Relaxed surfaces of ErPm3 (P63/mmc)

Miller indices refer to the conventional cell with roughly a = 7.3 Å, c = 11.8 Å. A slab's termination, or an adsorbate's site, needn't be the most stable one. Unless it was free, the lattice is the bulk crystal's, which may come from another functional.

A (10-11) slab (8 Er and 24 Pm atoms), relaxed in r2SCAN with the first 16 atoms held:
32
Lattice="7.2813 0 0 3.6407 13.2665 0 0 0 24.7277" pbc="T T F"
Pm 1.822 4.206 10.513
Pm 5.459 4.206 10.513
Pm 1.82 0.639 10.976
Pm 5.461 0.639 10.976
Er 3.641 7.272 10.976
Pm 7.281 7.272 10.976
Pm 5.459 10.338 11.44
Pm 9.104 10.338 11.44
Er 3.641 2.706 13.288
Pm 7.281 2.705 13.29
Pm 1.82 5.773 13.75
Pm 5.461 5.773 13.75
Er 3.641 12.407 13.75
Pm 7.281 12.407 13.75
Pm 3.641 8.841 14.21
Er 7.281 8.84 14.213
Pm 3.641 5.713 7.82
Er 7.281 5.683 7.903
Pm 5.447 8.684 8.337
Pm 9.115 8.684 8.337
Pm 7.281 2.156 8.388
Er 3.641 2.211 8.465
Pm 7.281 11.861 8.727
Er 3.641 11.829 8.849
Pm 1.815 1.202 15.973
Pm 5.466 1.202 15.973
Er 7.281 4.36 16.308
Pm 5.462 10.839 16.343
Pm 9.101 10.839 16.343
Pm 3.641 4.331 16.352
Pm 5.465 7.329 16.91
Pm 9.098 7.329 16.91

A (10-11) slab (16 Er and 48 Pm atoms), relaxed in r2SCAN with the first 20 atoms held:
64
Lattice="7.2813 0 0 0 26.5331 0 0 0 26.5759" pbc="T T F"
Pm 0 11.839 11.438
Er 3.641 11.837 11.44
Er 0 25.104 11.44
Pm 3.641 25.105 11.438
Pm 1.822 4.206 13.288
Pm 5.459 4.206 13.288
Pm 1.818 17.472 13.288
Pm 5.463 17.472 13.288
Pm 1.82 0.639 13.751
Pm 5.461 0.639 13.751
Pm 0 7.272 13.751
Er 3.641 7.272 13.751
Pm 1.82 13.905 13.751
Pm 5.461 13.905 13.751
Er 0 20.539 13.751
Pm 3.641 20.539 13.751
Pm 1.822 10.338 14.215
Pm 5.459 10.338 14.215
Pm 1.818 23.605 14.215
Pm 5.463 23.605 14.215
Pm 1.828 7.198 7.786
Pm 5.453 7.198 7.786
Pm 1.827 3.702 8.326
Pm 5.454 3.702 8.326
Pm 3.641 10.239 8.322
Er 0 10.186 8.382
Pm 1.772 16.994 8.385
Pm 5.51 16.994 8.385
Pm 0 23.325 8.458
Er 3.641 23.34 8.501
Pm 1.828 26.432 8.613
Pm 5.453 26.432 8.613
Pm 1.797 13.351 8.719
Pm 5.484 13.351 8.719
Pm 3.641 5.643 10.524
Er 0 5.695 10.478
Pm 0 18.987 10.556
Er 3.641 19.026 10.566
Pm 0 2.079 10.839
Er 3.641 2.062 10.873
Pm 1.828 8.767 10.912
Pm 5.453 8.767 10.912
Er 0 15.394 10.942
Pm 3.641 15.461 10.871
Pm 1.817 22.091 11.079
Pm 5.464 22.091 11.079
Er 0 15.976 15.827
Er 3.641 2.712 15.891
Pm 3.641 15.922 15.878
Pm 0 2.685 16.004
Er 0 25.604 16.267
Pm 1.83 5.863 16.409
Pm 5.451 5.863 16.409
Pm 3.641 25.652 16.357
Er 3.641 12.535 16.487
Pm 0 12.589 16.511
Pm 1.815 18.984 16.578
Pm 5.467 18.984 16.578
Er 0 8.869 16.799
Er 3.641 22.082 16.828
Pm 3.641 8.853 16.887
Pm 0 22.065 16.893
Pm 1.8 15.128 18.544
Pm 5.481 15.128 18.544

A (0001) slab (4 Er and 12 Pm atoms), relaxed in r2SCAN with the first 8 atoms held:
16
Lattice="7.2813 0 0 -3.6407 6.3058 0 0 0 24.2341" pbc="T T F"
Pm 1.818 1.05 10.658
Pm 5.463 1.05 10.658
Er 0 4.204 10.658
Pm 3.641 4.206 10.658
Er 0 0 13.576
Pm 3.641 0 13.576
Pm -1.82 3.153 13.576
Pm 1.82 3.153 13.576
Pm -1.81 3.159 7.819
Pm 1.81 3.159 7.819
Pm 0 6.294 7.819
Er 0 0 7.91
Er 3.641 2.102 16.285
Pm 0 2.09 16.416
Pm -1.83 5.261 16.416
Pm 1.83 5.261 16.416

A (10-10) slab (8 Er and 24 Pm atoms), relaxed in r2SCAN with the first 12 atoms held:
32
Lattice="7.2813 0 0 0 11.6721 0 0 0 27.0419" pbc="T T F"
Pm 1.82 0 11.943
Pm 5.461 0 11.943
Pm 1.82 5.836 11.943
Pm 5.461 5.836 11.943
Pm 0 8.754 12.996
Er 3.641 8.754 12.994
Pm 1.818 2.918 14.046
Pm 5.463 2.918 14.046
Er 0 0 15.096
Pm 3.641 0 15.096
Er 0 5.836 15.096
Pm 3.641 5.836 15.096
Pm 1.808 2.918 7.904
Pm 5.474 2.918 7.904
Pm 0 5.858 8.794
Pm 0 11.65 8.794
Er 3.641 0.061 8.95
Er 3.641 5.775 8.95
Pm 1.832 8.754 9.987
Pm 5.449 8.754 9.987
Er 0 2.918 10.868
Pm 3.641 2.918 10.928
Pm 1.824 8.754 16.121
Pm 5.457 8.754 16.121
Pm 0 2.918 17.013
Er 3.641 2.918 17
Pm 1.827 0.04 18.208
Pm 5.455 0.04 18.208
Pm 1.827 5.796 18.208
Pm 5.455 5.796 18.208
Er 0 8.754 19.001
Pm 3.641 8.754 19.149

A (20-21) slab (16 Er and 48 Pm atoms), relaxed in r2SCAN with the first 20 atoms held:
64
Lattice="7.2813 0 0 3.6407 24.1809 0 0 0 28.1638" pbc="T T F"
Pm 1.82 3.167 12.558
Pm 5.461 3.167 12.558
Er 3.641 15.258 12.558
Pm 7.281 15.258 12.558
Pm 3.641 11.893 13.824
Er 7.281 11.893 13.826
Pm 5.459 23.983 13.828
Pm 9.104 23.983 13.828
Pm 1.82 8.802 14.08
Pm 5.461 8.802 14.08
Er 3.641 20.892 14.08
Pm 7.281 20.892 14.08
Er 3.641 5.71 14.334
Pm 7.281 5.71 14.336
Pm 5.459 17.801 14.333
Pm 9.104 17.801 14.333
Pm 3.641 2.345 15.602
Er 7.281 2.345 15.602
Pm 5.461 14.436 15.602
Pm 9.102 14.436 15.602
Pm 1.809 1.445 7.907
Pm 5.473 1.445 7.907
Pm 3.641 22.561 8.017
Er 7.281 22.551 8.146
Pm 5.457 19.471 8.307
Pm 9.105 19.47 8.306
Pm 7.281 4.038 9.523
Er 3.64 3.904 9.658
Pm 5.453 16.206 9.68
Pm 9.109 16.206 9.68
Pm 3.641 0.613 10.806
Er 7.281 0.633 10.761
Pm 5.458 12.729 10.87
Pm 9.104 12.728 10.871
Pm 5.458 21.715 10.958
Pm 9.105 21.715 10.958
Pm 7.281 9.595 11.115
Er 3.64 9.604 11.235
Pm 3.641 18.628 11.324
Er 7.281 18.651 11.262
Pm 1.829 6.499 11.441
Pm 5.452 6.499 11.442
Pm 3.641 23.204 16.688
Er 7.281 23.206 16.672
Pm 1.813 11.021 16.885
Pm 5.468 11.021 16.884
Pm 5.462 20.125 17.065
Pm 9.101 20.124 17.065
Pm 3.64 7.929 17.21
Er 7.281 7.934 17.226
Er 3.641 16.953 17.204
Pm 7.281 16.946 17.331
Pm 1.821 4.875 17.357
Pm 5.459 4.875 17.358
Er 7.281 13.453 18.402
Pm 3.641 13.524 18.455
Pm 1.826 1.46 18.596
Pm 5.456 1.46 18.596
Er 3.641 10.206 19.765
Pm 7.281 10.197 19.858
Er 7.281 4.082 20.127
Pm 1.815 7.158 20.134
Pm 5.465 7.158 20.134
Pm 3.64 4.045 20.258

A (20-23) slab (20 Er and 60 Pm atoms), relaxed in r2SCAN with the first 32 atoms held:
80
Lattice="7.2813 0 0 3.6407 30.047 0 0 0 26.7091" pbc="T T F"
Er 3.641 0.944 11.21
Pm 7.281 0.945 11.208
Pm 5.459 15.966 11.211
Pm 9.104 15.966 11.211
Pm 3.641 4.534 11.414
Er 7.281 4.534 11.414
Pm 5.461 19.558 11.414
Pm 9.102 19.558 11.414
Er 3.641 8.125 11.618
Pm 7.281 8.123 11.62
Pm 5.463 23.149 11.618
Pm 9.1 23.149 11.618
Pm 1.82 11.053 12.639
Pm 5.461 11.053 12.639
Pm 3.641 26.077 12.639
Er 7.281 26.077 12.639
Pm 3.641 13.984 13.658
Er 7.281 13.982 13.66
Pm 5.463 29.005 13.661
Pm 9.1 29.005 13.661
Pm 1.82 2.549 13.864
Pm 5.461 2.549 13.864
Er 3.641 17.573 13.864
Pm 7.281 17.573 13.864
Pm 1.818 6.14 14.067
Pm 5.463 6.14 14.067
Pm 3.641 21.162 14.07
Er 7.281 21.163 14.068
Pm 3.641 9.068 15.089
Er 7.281 9.068 15.089
Pm 5.461 24.092 15.089
Pm 9.102 24.092 15.089
Pm 1.834 14.759 7.983
Pm 5.448 14.759 7.983
Er 3.641 29.785 8.045
Pm 7.281 29.789 7.976
Pm 1.815 2.772 8.736
Pm 5.466 2.772 8.736
Pm 7.281 17.842 8.687
Er 3.641 17.795 8.828
Pm 1.818 6.582 9.144
Pm 5.463 6.582 9.144
Pm 1.831 10.223 9.134
Pm 5.45 10.223 9.134
Pm 7.281 25.237 9.144
Pm 3.641 21.533 9.154
Er 7.281 21.58 9.217
Er 3.641 25.184 9.247
Er 3.641 13.03 10.373
Pm 7.281 13.026 10.365
Pm 5.467 28.057 10.376
Pm 9.096 28.057 10.376
Pm 1.816 12.017 16.118
Pm 5.466 12.017 16.118
Er 3.641 27.063 16.139
Pm 7.281 27.095 16.125
Pm 5.461 15.669 16.349
Pm 9.102 15.669 16.349
Er 3.641 0.641 16.378
Pm 7.281 0.665 16.404
Pm 3.641 4.147 16.384
Er 7.281 4.178 16.383
Pm 5.454 19.186 16.378
Pm 9.109 19.186 16.378
Pm 7.281 22.123 17.528
Er 3.641 22.153 17.454
Pm 1.814 7.077 17.563
Pm 5.468 7.077 17.563
Pm 7.281 10.029 18.447
Er 3.641 10.053 18.393
Er 7.281 13.697 18.509
Pm 5.46 25.063 18.456
Pm 9.103 25.063 18.456
Pm 3.641 13.722 18.613
Pm 5.459 28.729 18.646
Pm 9.104 28.729 18.646
Er 3.641 17.344 18.693
Pm 1.825 2.409 18.826
Pm 5.456 2.409 18.826
Pm 7.281 17.349 18.811
